Relaxed structures: GeSb4S7

In GeSb4S7, one S atom in 28 (site 6 of 7) was replaced by P or Cl. All runs used one cell of 48 atoms, in which the atoms and the lattice relaxed.

GeSb4S7 (P21/m), relaxed in r2SCAN+rVV10 (our DFT code):
{"group": "P2_1/m", "cell": {"a": 11.337, "b": 3.814, "c": 13.976, "beta": 104.95}, "sites": [["Ge", "2e", 0.1377, 0.75, 0.2924], ["S", "2e", 0.0099, 0.75, 0.6088], ["S", "2e", 0.026, 0.75, 0.8923], ["S", "2e", 0.2533, 0.25, 0.8256], ["S", "2e", 0.2611, 0.75, 0.4616], ["S", "2e", 0.2614, 0.25, 0.2476], ["S", "2e", 0.3925, 0.75, 0.0433], ["S", "2e", 0.4591, 0.25, 0.6827], ["Sb", "2e", 0.1521, 0.25, 0.5482], ["Sb", "2e", 0.1623, 0.25, 0.9728], ["Sb", "2e", 0.4246, 0.75, 0.876], ["Sb", "2e", 0.4449, 0.25, 0.3871]]}

GeSb4S7 (P21/m), relaxed in rVV10 (our DFT code):
{"group": "P2_1/m", "cell": {"a": 11.378, "b": 3.903, "c": 14.069, "beta": 105.09}, "sites": [["Ge", "2e", 0.133, 0.75, 0.2891], ["S", "2e", 0.0117, 0.75, 0.6113], ["S", "2e", 0.0247, 0.75, 0.893], ["S", "2e", 0.2505, 0.25, 0.8221], ["S", "2e", 0.2592, 0.25, 0.2422], ["S", "2e", 0.2637, 0.75, 0.4612], ["S", "2e", 0.389, 0.75, 0.0435], ["S", "2e", 0.4555, 0.25, 0.6828], ["Sb", "2e", 0.1544, 0.25, 0.5485], ["Sb", "2e", 0.1633, 0.25, 0.9752], ["Sb", "2e", 0.4219, 0.75, 0.8742], ["Sb", "2e", 0.4434, 0.25, 0.3845]]}

GeSb4S7 (P21/m), relaxed in vdW-DF2 (VASP):
{"group": "P2_1/m", "cell": {"a": 11.816, "b": 3.989, "c": 14.814, "beta": 105.0}, "sites": [["Ge", "2e", 0.1397, 0.75, 0.2931], ["S", "2e", 0.014, 0.75, 0.6074], ["S", "2e", 0.0265, 0.75, 0.8938], ["S", "2e", 0.2546, 0.25, 0.8276], ["S", "2e", 0.2604, 0.75, 0.4601], ["S", "2e", 0.2614, 0.25, 0.2462], ["S", "2e", 0.3918, 0.75, 0.0427], ["S", "2e", 0.4569, 0.25, 0.6838], ["Sb", "2e", 0.1512, 0.25, 0.542], ["Sb", "2e", 0.1611, 0.25, 0.9691], ["Sb", "2e", 0.4225, 0.75, 0.8804], ["Sb", "2e", 0.445, 0.25, 0.3796]]}

P substituting for S (site 6 of 7) in GeSb4S7 (P21/m), 1 in 28, spin-polarized, relaxed in r2SCAN+rVV10 (our DFT code):
48
Lattice="0 -7.5959 0 11.3802 0 0.0574 -3.6417 3.798 13.4802" pbc="T T T"
Sb 9.452 -4.747 0.424
Sb 9.423 -0.949 0.419
S 4.328 -4.747 0.613
S 4.326 -0.949 0.613
S 10.706 -6.647 1.503
S 10.706 -2.848 1.503
Sb 6.104 -6.648 1.712
Sb 6.104 -2.847 1.712
S 7.873 -4.747 2.401
S 7.868 -0.949 2.412
S 2.085 -6.65 3.342
S 2.085 -2.845 3.342
Ge 0.507 -4.747 3.947
Ge 0.527 -0.949 3.935
S 4.994 -4.747 4.307
S 5 -0.949 4.317
Sb 3.642 -2.855 5.247
Sb 3.642 0.956 5.247
S 9.85 -2.857 5.328
S 9.85 0.958 5.328
Sb 8.061 -4.747 6.097
S 1.286 -4.747 6.224
S 1.274 -0.949 6.235
Sb 7.982 -0.949 6.159
S 6.437 -2.842 7.287
S 6.437 0.943 7.287
Sb -0.279 -2.848 7.412
Sb -0.279 0.949 7.412
S -2.126 -4.747 8.204
S -2.103 -0.949 8.21
Sb 4.132 -4.747 8.299
Sb 4.045 -0.949 8.271
S 2.737 -2.842 9.227
S 2.737 0.943 9.227
Ge 7.095 -2.894 9.572
Ge 7.095 0.995 9.572
S 5.672 -0.949 10.174
P 5.648 2.848 10.307
S -0.095 -2.846 11.144
S -0.095 0.947 11.144
Sb 1.645 -0.949 11.83
Sb 1.682 2.848 11.849
S -2.94 -0.949 11.999
S -2.922 2.848 12.01
S 3.449 -2.857 12.941
S 3.449 0.958 12.941
Sb -1.686 -2.844 13.108
Sb -1.686 0.945 13.108

P substituting for S (site 6 of 7) in GeSb4S7 (P21/m), 1 in 28, spin-polarized, relaxed in rVV10 (our DFT code):
48
Lattice="0 -7.7805 0 11.4176 0 0.033 -3.6829 3.8903 13.5607" pbc="T T T"
Sb 9.472 -4.863 0.374
Sb 9.451 -0.973 0.361
S 4.297 -4.863 0.608
S 4.292 -0.973 0.611
S 10.751 -6.807 1.477
S 10.751 -2.919 1.477
Sb 6.14 -6.81 1.731
Sb 6.14 -2.916 1.731
S 7.908 -4.863 2.445
S 7.904 -0.973 2.448
S 2.08 -6.81 3.281
S 2.08 -2.915 3.281
Ge 0.462 -4.863 3.922
Ge 0.482 -0.973 3.913
S 5.045 -4.863 4.317
S 5.048 -0.973 4.328
Sb 3.639 -2.925 5.234
Sb 3.639 0.98 5.234
S 9.859 -2.924 5.302
S 9.859 0.979 5.302
Sb 8.044 -4.863 6.118
S 1.308 -4.863 6.247
Sb 7.981 -0.973 6.171
S 1.306 -0.973 6.258
S 6.417 -2.913 7.319
S 6.417 0.968 7.319
Sb -0.266 -2.917 7.457
Sb -0.266 0.972 7.457
S -2.124 -4.863 8.288
S -2.104 -0.973 8.294
Sb 4.044 -0.973 8.336
Sb 4.14 -4.863 8.364
S 2.69 -2.913 9.273
S 2.69 0.968 9.273
Ge 7.151 -2.954 9.661
Ge 7.151 1.009 9.661
S 5.662 -0.973 10.287
P 5.663 2.918 10.417
S -0.149 -2.915 11.155
S -0.149 0.97 11.155
Sb 1.603 -0.973 11.865
Sb 1.616 2.918 11.877
S -3 -0.973 12.086
S -2.979 2.918 12.101
S 3.464 -2.924 12.995
S 3.464 0.979 12.995
Sb -1.721 -2.912 13.221
Sb -1.721 0.967 13.221

P substituting for S (site 6 of 7) in GeSb4S7 (P21/m), 1 in 28, spin-polarized, relaxed in vdW-DF2 (VASP):
48
Lattice="0 -7.9664 0 11.8784 0 0.0145 -3.856 3.9832 14.2894" pbc="T T T"
Sb 9.841 -4.979 0.472
Sb 9.841 -0.996 0.459
S 4.51 -4.979 0.623
S 4.506 -0.996 0.628
S 11.157 -6.971 1.528
S 11.157 -2.987 1.528
Sb 6.401 -6.976 1.724
Sb 6.401 -2.982 1.724
S 8.194 -4.979 2.493
S 8.189 -0.996 2.476
S 2.182 -6.98 3.5
S 2.182 -2.978 3.5
Ge 0.592 -0.996 4.123
Ge 0.533 -4.979 4.203
S 5.213 -4.979 4.523
S 5.244 -0.996 4.552
Sb 3.814 -2.997 5.433
Sb 3.814 1.006 5.433
S 10.225 -3.028 5.587
S 10.225 1.036 5.587
Sb 8.562 -4.979 6.372
S 1.286 -0.996 6.54
S 1.342 -4.979 6.567
Sb 8.106 -0.996 6.702
Sb -0.3 -2.979 7.744
Sb -0.3 0.988 7.744
S 6.672 -2.957 7.758
S 6.672 0.965 7.758
S -2.161 -4.979 8.619
S -2.159 -0.996 8.679
Sb 4.227 -4.979 8.853
Sb 4.172 -0.996 8.858
S 2.796 -2.984 9.776
S 2.796 0.992 9.776
Ge 7.35 -3.006 10.151
Ge 7.35 1.014 10.151
S 5.837 -0.996 10.824
P 5.844 2.987 10.885
S -0.146 -2.989 11.832
S -0.146 0.998 11.832
Sb 1.653 -0.996 12.597
Sb 1.616 2.987 12.583
S -3.11 -0.996 12.755
S -3.099 2.987 12.768
S 3.538 -2.983 13.692
S 3.538 0.992 13.692
Sb -1.807 -2.983 13.843
Sb -1.807 0.992 13.843

Cl substituting for S (site 6 of 7) in GeSb4S7 (P21/m), 1 in 28, relaxed in r2SCAN+rVV10 (our DFT code):
48
Lattice="0 -7.7474 0 11.3003 0 -0.039 -3.7352 3.8737 13.4267" pbc="T T T"
Sb 9.357 -4.842 0.292
Sb 9.361 -0.968 0.331
S 4.285 -4.842 0.591
S 4.264 -0.968 0.574
S 10.595 -6.761 1.387
S 10.595 -2.924 1.387
Sb 6.058 -6.771 1.644
Sb 6.058 -2.914 1.644
S 7.801 -4.842 2.293
S 7.808 -0.968 2.324
S 1.975 -6.73 3.368
S 1.975 -2.954 3.368
Ge 0.445 -4.842 3.893
Ge 0.414 -0.968 3.957
S 4.972 -4.842 4.224
S 4.91 -0.968 4.219
Sb 3.679 -2.924 5.166
S 9.696 -2.822 5.244
S 9.696 0.886 5.244
Sb 3.679 0.987 5.166
Sb 7.871 -0.968 5.948
Sb 7.818 -4.842 6.089
S 1.262 -0.968 6.206
S 1.181 -4.842 6.297
S 6.346 -2.954 7.182
S 6.346 1.017 7.182
Sb -0.256 -2.925 7.344
Sb -0.256 0.988 7.344
S -2.085 -4.842 8.185
Sb 3.792 -4.842 8.215
Sb 3.955 -0.968 8.188
S 8.939 -0.968 8.239
S 2.62 -2.857 9.152
S 2.62 0.92 9.152
Ge 7.366 -2.686 9.345
Ge 7.366 0.75 9.345
S 5.662 -0.968 9.99
Cl 5.359 2.905 10.146
S -0.252 -2.9 11.078
S -0.252 0.963 11.078
Sb 1.471 -0.968 11.737
Sb 1.514 2.905 11.751
S -3.046 -0.968 11.993
S -3.041 2.905 12.001
S 3.276 -2.92 12.806
S 3.276 0.983 12.806
Sb -1.806 -2.918 13.076
Sb -1.806 0.981 13.076

Cl substituting for S (site 6 of 7) in GeSb4S7 (P21/m), 1 in 28, relaxed in rVV10 (our DFT code):
48
Lattice="0 -7.9089 0 11.3446 0 -0.0437 -3.755 3.9544 13.5416" pbc="T T T"
Sb 9.39 -4.943 0.256
Sb 9.395 -0.989 0.301
S 4.262 -4.943 0.593
S 4.242 -0.989 0.582
S 10.653 -6.901 1.388
S 10.653 -2.985 1.388
Sb 6.105 -6.91 1.676
Sb 6.105 -2.976 1.676
S 7.851 -4.943 2.354
S 7.853 -0.989 2.384
S 1.976 -6.881 3.315
S 1.976 -3.005 3.315
Ge 0.404 -4.943 3.875
Ge 0.363 -0.989 3.956
S 4.975 -0.989 4.247
S 5.021 -4.943 4.251
Sb 3.674 -2.979 5.167
Sb 3.674 1.002 5.167
S 9.722 -2.9 5.254
S 9.722 0.923 5.254
Sb 7.865 -0.989 6
Sb 7.825 -4.943 6.138
S 1.218 -4.943 6.333
S 1.278 -0.989 6.254
S 6.333 -3.006 7.261
S 6.333 1.029 7.261
Sb -0.246 -2.985 7.412
Sb -0.246 1.008 7.412
S -2.106 -4.943 8.295
Sb 3.808 -4.943 8.278
Sb 3.985 -0.989 8.295
S 9.015 -0.989 8.316
S 2.602 -2.933 9.239
S 2.602 0.956 9.239
Ge 7.412 -2.764 9.474
Ge 7.412 0.787 9.474
S 5.671 -0.989 10.159
Cl 5.431 2.966 10.268
S -0.271 -2.961 11.13
S -0.271 0.984 11.13
Sb 1.459 -0.989 11.815
Sb 1.487 2.966 11.827
S -3.074 -0.989 12.113
S -3.076 2.966 12.111
S 3.33 -2.978 12.911
S 3.33 1.001 12.911
Sb -1.814 -2.983 13.223
Sb -1.814 1.006 13.223

Cl substituting for S (site 6 of 7) in GeSb4S7 (P21/m), 1 in 28, relaxed in vdW-DF2 (VASP):
48
Lattice="0 -8.0864 0 11.8346 0 -0.0733 -3.9498 4.0432 14.2359" pbc="T T T"
Sb 9.851 -5.054 0.321
Sb 9.758 -1.011 0.411
S 4.495 -5.054 0.596
S 4.48 -1.011 0.596
S 11.091 -7.049 1.433
S 11.091 -3.059 1.433
Sb 6.379 -7.056 1.668
Sb 6.379 -3.052 1.668
S 8.152 -5.054 2.341
S 8.161 -1.011 2.449
S 2.078 -7.027 3.545
S 2.078 -3.082 3.545
Ge 0.508 -5.054 4.091
Ge 0.463 -1.011 4.227
S 5.219 -5.054 4.436
S 5.143 -1.011 4.428
Sb 3.872 -3.052 5.368
Sb 3.872 1.03 5.368
S 10.101 -2.93 5.545
S 10.101 0.908 5.545
Sb 8.303 -1.011 6.295
Sb 8.075 -5.054 6.537
S 1.178 -5.054 6.65
S 1.286 -1.011 6.581
S 6.605 -3.101 7.608
S 6.605 1.079 7.608
Sb -0.299 -3.066 7.709
Sb -0.299 1.044 7.709
S -2.194 -5.054 8.646
S 9.344 -1.011 8.673
Sb 3.941 -5.054 8.814
Sb 4.08 -1.011 8.769
S 2.708 -3.002 9.723
S 2.708 0.98 9.723
Ge 7.662 -2.813 9.835
Ge 7.662 0.791 9.835
S 5.912 -1.011 10.56
Cl 5.61 3.032 10.789
S -0.303 -2.998 11.759
S -0.303 0.977 11.759
Sb 1.354 -1.011 12.428
Sb 1.643 3.032 12.575
S -3.197 3.032 12.718
S -3.251 -1.011 12.773
S 3.406 -3.091 13.572
S 3.406 1.07 13.572
Sb -1.921 -3.052 13.797
Sb -1.921 1.03 13.797
